Relaxed crystal structures

IrMoO6 (R-3), relaxed in r2SCAN+U:
{"group": "R-3", "cell": {"a": 5.209, "c": 13.019}, "sites": [["Ir", "3a", 0, 0, 0], ["Mo", "3b", 0, 0, 0.5], ["O", "18f", 0.001, 0.4361, 0.7498]]}

Th2Mo2O7 (Fd-3m), relaxed in r2SCAN+U:
{"group": "Fd-3m", "origin": 2, "cell": {"a": 10.645}, "sites": [["Th", "16d", 0.5, 0.5, 0.5], ["Mo", "16c", 0, 0, 0], ["O", "48f", 0.3521, 0.125, 0.125], ["O", "8b", 0.375, 0.375, 0.375]]}

YMo3O6 (Ia-3), relaxed in r2SCAN+U:
{"group": "Ia-3", "cell": {"a": 10.142}, "sites": [["Y", "8b", 0.25, 0.25, 0.25], ["Mo", "24d", 0.4613, 0, 0.25], ["O", "48e", 0.395, 0.1526, 0.3882]]}

Mn3MoO6 (Ia-3), relaxed in r2SCAN+U:
{"group": "Ia-3", "cell": {"a": 9.64}, "sites": [["Mo", "8b", 0.25, 0.25, 0.25], ["Mn", "24d", 0.4672, 0, 0.25], ["O", "48e", 0.3802, 0.162, 0.3959]]}

Fe3MoO6 (R3), relaxed in r2SCAN+U:
{"group": "R3", "cell": {"a": 5.148, "c": 13.881}, "sites": [["Mo", "3a", 0, 0, 0.355], ["Fe", "3a", 0, 0, 0.1481], ["Fe", "3a", 0, 0, 0.6514], ["Fe", "3a", 0, 0, 0.8601], ["O", "9b", 0.3103, -0.0046, 0.2545], ["O", "9b", 0.6956, -0.0127, 0.7559]]}
